Relaxed structures: Ni5Si3

In Ni5Si3, one Ni atom in 20 (8-fold site) was replaced by Al, V or Fe. All runs used one cell of 32 atoms, in which the atoms and the lattice relaxed.

Ni5Si3 (P63/mcm), relaxed in r2SCAN:
{"group": "P6_3/mcm", "cell": {"a": 6.635, "c": 4.664}, "sites": [["Ni", "4d", "1/3", "2/3", 0], ["Ni", "6g", 0, 0.2611, 0.25], ["Si", "6g", 0, 0.388, 0.75]]}

Ni5Si3 (P63/mcm), relaxed in PBEsol:
{"group": "P6_3/mcm", "cell": {"a": 6.624, "c": 4.656}, "sites": [["Ni", "4d", "1/3", "2/3", 0], ["Ni", "6g", 0, 0.2577, 0.25], ["Si", "6g", 0, 0.3889, 0.75]]}

Ni5Si3 (P63/mcm), relaxed in r2SCAN+rVV10:
{"group": "P6_3/mcm", "cell": {"a": 6.619, "c": 4.649}, "sites": [["Ni", "4d", "1/3", "2/3", 0], ["Ni", "6g", 0, 0.2596, 0.25], ["Si", "6g", 0, 0.3884, 0.75]]}

Ni5Si3 (P63/mcm), relaxed in HSE06:
{"group": "P6_3/mcm", "cell": {"a": 6.605, "c": 4.688}, "sites": [["Ni", "4d", "1/3", "2/3", 0], ["Ni", "6g", 0, 0.2599, 0.25], ["Si", "6g", 0, 0.3883, 0.75]]}

Al substituting for Ni (8-fold site) in Ni5Si3 (P63/mcm), 1 in 20, relaxed in r2SCAN:
{"group": "P312", "cell": {"a": 6.698, "c": 9.378}, "sites": [["Al", "1c", "1/3", "2/3", 0], ["Ni", "1d", "1/3", "2/3", 0.5], ["Ni", "1e", "2/3", "1/3", 0], ["Ni", "1f", "2/3", "1/3", 0.5], ["Ni", "2h", "1/3", "2/3", 0.2443], ["Ni", "2i", "2/3", "1/3", 0.253], ["Ni", "6l", 0.0141, 0.2872, 0.1187], ["Ni", "6l", 0.2625, 0.0001, 0.6196], ["Si", "6l", 0.0016, 0.389, 0.3748], ["Si", "6l", 0.3828, 0.0165, 0.8643]]}

Al substituting for Ni (8-fold site) in Ni5Si3 (P63/mcm), 1 in 20, relaxed in PBEsol:
{"group": "P312", "cell": {"a": 6.69, "c": 9.356}, "sites": [["Al", "1c", "1/3", "2/3", 0], ["Ni", "1d", "1/3", "2/3", 0.5], ["Ni", "1e", "2/3", "1/3", 0], ["Ni", "1f", "2/3", "1/3", 0.5], ["Ni", "2h", "1/3", "2/3", 0.2441], ["Ni", "2i", "2/3", "1/3", 0.2533], ["Ni", "6l", 0.0145, 0.2855, 0.1186], ["Ni", "6l", 0.2592, 0.0004, 0.6194], ["Si", "6l", 0.0018, 0.39, 0.3748], ["Si", "6l", 0.3833, 0.0171, 0.8642]]}

Al substituting for Ni (8-fold site) in Ni5Si3 (P63/mcm), 1 in 20, relaxed in r2SCAN+rVV10:
{"group": "P312", "cell": {"a": 6.681, "c": 9.348}, "sites": [["Al", "1c", "1/3", "2/3", 0], ["Ni", "1d", "1/3", "2/3", 0.5], ["Ni", "1e", "2/3", "1/3", 0], ["Ni", "1f", "2/3", "1/3", 0.5], ["Ni", "2h", "1/3", "2/3", 0.2443], ["Ni", "2i", "2/3", "1/3", 0.2531], ["Ni", "6l", 0.014, 0.286, 0.1189], ["Ni", "6l", 0.2609, 0.0002, 0.6196], ["Si", "6l", 0.0016, 0.3895, 0.3748], ["Si", "6l", 0.3831, 0.0165, 0.8644]]}

Al substituting for Ni (8-fold site) in Ni5Si3 (P63/mcm), 1 in 20, relaxed in HSE06:
{"group": "P312", "cell": {"a": 6.669, "c": 9.406}, "sites": [["Al", "1c", "1/3", "2/3", 0], ["Ni", "1d", "1/3", "2/3", 0.5], ["Ni", "1e", "2/3", "1/3", 0], ["Ni", "1f", "2/3", "1/3", 0.5], ["Ni", "2h", "1/3", "2/3", 0.2432], ["Ni", "2i", "2/3", "1/3", 0.2531], ["Ni", "6l", 0.0148, 0.2836, 0.1197], ["Ni", "6l", 0.2605, 0.0001, 0.6206], ["Si", "6l", 0.0019, 0.3896, 0.3749], ["Si", "6l", 0.385, 0.0182, 0.8642]]}

V substituting for Ni (8-fold site) in Ni5Si3 (P63/mcm), 1 in 20, relaxed in r2SCAN:
{"group": "P312", "cell": {"a": 6.663, "c": 9.421}, "sites": [["Ni", "1d", "1/3", "2/3", 0.5], ["Ni", "1e", "2/3", "1/3", 0], ["Ni", "1f", "2/3", "1/3", 0.5], ["Ni", "2h", "1/3", "2/3", 0.2512], ["Ni", "2i", "2/3", "1/3", 0.2506], ["Ni", "6l", 0.0033, 0.2685, 0.1367], ["Ni", "6l", 0.263, 0.0029, 0.621], ["Si", "6l", 0.0011, 0.3894, 0.3762], ["Si", "6l", 0.3856, 0.0059, 0.8757], ["V", "1c", "1/3", "2/3", 0]]}

V substituting for Ni (8-fold site) in Ni5Si3 (P63/mcm), 1 in 20, relaxed in PBEsol:
{"group": "P312", "cell": {"a": 6.65, "c": 9.398}, "sites": [["Ni", "1d", "1/3", "2/3", 0.5], ["Ni", "1e", "2/3", "1/3", 0], ["Ni", "1f", "2/3", "1/3", 0.5], ["Ni", "2h", "1/3", "2/3", 0.2512], ["Ni", "2i", "2/3", "1/3", 0.2505], ["Ni", "6l", 0.0039, 0.2655, 0.1362], ["Ni", "6l", 0.2592, 0.0031, 0.6211], ["Si", "6l", 0.0013, 0.3907, 0.376], ["Si", "6l", 0.3867, 0.006, 0.8763], ["V", "1c", "1/3", "2/3", 0]]}

V substituting for Ni (8-fold site) in Ni5Si3 (P63/mcm), 1 in 20, relaxed in r2SCAN+rVV10:
{"group": "P312", "cell": {"a": 6.646, "c": 9.388}, "sites": [["Ni", "1d", "1/3", "2/3", 0.5], ["Ni", "1e", "2/3", "1/3", 0], ["Ni", "1f", "2/3", "1/3", 0.5], ["Ni", "2h", "1/3", "2/3", 0.2512], ["Ni", "2i", "2/3", "1/3", 0.2506], ["Ni", "6l", 0.0034, 0.267, 0.1364], ["Ni", "6l", 0.2614, 0.0028, 0.621], ["Si", "6l", 0.0011, 0.39, 0.3761], ["Si", "6l", 0.3861, 0.006, 0.8758], ["V", "1c", "1/3", "2/3", 0]]}

V substituting for Ni (8-fold site) in Ni5Si3 (P63/mcm), 1 in 20, relaxed in HSE06:
{"group": "P312", "cell": {"a": 6.634, "c": 9.447}, "sites": [["Ni", "1d", "1/3", "2/3", 0.5], ["Ni", "1e", "2/3", "1/3", 0], ["Ni", "1f", "2/3", "1/3", 0.5], ["Ni", "2h", "1/3", "2/3", 0.2506], ["Ni", "2i", "2/3", "1/3", 0.2504], ["Ni", "6l", 0.0031, 0.2651, 0.1355], ["Ni", "6l", 0.2617, 0.0028, 0.6194], ["Si", "6l", 0.0011, 0.3895, 0.3751], ["Si", "6l", 0.3868, 0.0057, 0.8757], ["V", "1c", "1/3", "2/3", 0]]}

Fe substituting for Ni (8-fold site) in Ni5Si3 (P63/mcm), 1 in 20, relaxed in r2SCAN:
{"group": "P312", "cell": {"a": 6.621, "c": 9.353}, "sites": [["Fe", "1c", "1/3", "2/3", 0], ["Ni", "1d", "1/3", "2/3", 0.5], ["Ni", "1e", "2/3", "1/3", 0], ["Ni", "1f", "2/3", "1/3", 0.5], ["Ni", "2h", "1/3", "2/3", 0.2532], ["Ni", "2i", "2/3", "1/3", 0.2494], ["Ni", "6l", 0.2604, 0.0017, 0.6265], ["Ni", "6l", 0.2621, 0.0021, 0.126], ["Si", "6l", 0.0002, 0.3888, 0.3758], ["Si", "6l", 0.0033, 0.3908, 0.8774]]}

Fe substituting for Ni (8-fold site) in Ni5Si3 (P63/mcm), 1 in 20, relaxed in PBEsol:
{"group": "P312", "cell": {"a": 6.609, "c": 9.34}, "sites": [["Fe", "1c", "1/3", "2/3", 0], ["Ni", "1d", "1/3", "2/3", 0.5], ["Ni", "1e", "2/3", "1/3", 0], ["Ni", "1f", "2/3", "1/3", 0.5], ["Ni", "2h", "1/3", "2/3", 0.2534], ["Ni", "2i", "2/3", "1/3", 0.2493], ["Ni", "6l", 0.2569, 0.0015, 0.6267], ["Ni", "6l", 0.2581, 0.0024, 0.126], ["Si", "6l", 0.0002, 0.3897, 0.3757], ["Si", "6l", 0.0036, 0.3922, 0.8774]]}

Fe substituting for Ni (8-fold site) in Ni5Si3 (P63/mcm), 1 in 20, relaxed in r2SCAN+rVV10:
{"group": "P312", "cell": {"a": 6.605, "c": 9.323}, "sites": [["Fe", "1c", "1/3", "2/3", 0], ["Ni", "1d", "1/3", "2/3", 0.5], ["Ni", "1e", "2/3", "1/3", 0], ["Ni", "1f", "2/3", "1/3", 0.5], ["Ni", "2h", "1/3", "2/3", 0.2532], ["Ni", "2i", "2/3", "1/3", 0.2494], ["Ni", "6l", 0.2589, 0.0016, 0.6266], ["Ni", "6l", 0.2605, 0.0021, 0.126], ["Si", "6l", 0.0002, 0.3892, 0.3758], ["Si", "6l", 0.0033, 0.3913, 0.8773]]}

Fe substituting for Ni (8-fold site) in Ni5Si3 (P63/mcm), 1 in 20, relaxed in HSE06:
{"group": "P312", "cell": {"a": 6.593, "c": 9.381}, "sites": [["Fe", "1c", "1/3", "2/3", 0], ["Ni", "1d", "1/3", "2/3", 0.5], ["Ni", "1e", "2/3", "1/3", 0], ["Ni", "1f", "2/3", "1/3", 0.5], ["Ni", "2h", "1/3", "2/3", 0.2535], ["Ni", "2i", "2/3", "1/3", 0.2492], ["Ni", "6l", 0.2586, 0.0017, 0.6264], ["Ni", "6l", 0.261, 0.0024, 0.1248], ["Si", "6l", 0.0044, 0.3921, 0.8779], ["Si", "6l", 0.3891, 0, 0.3759]]}
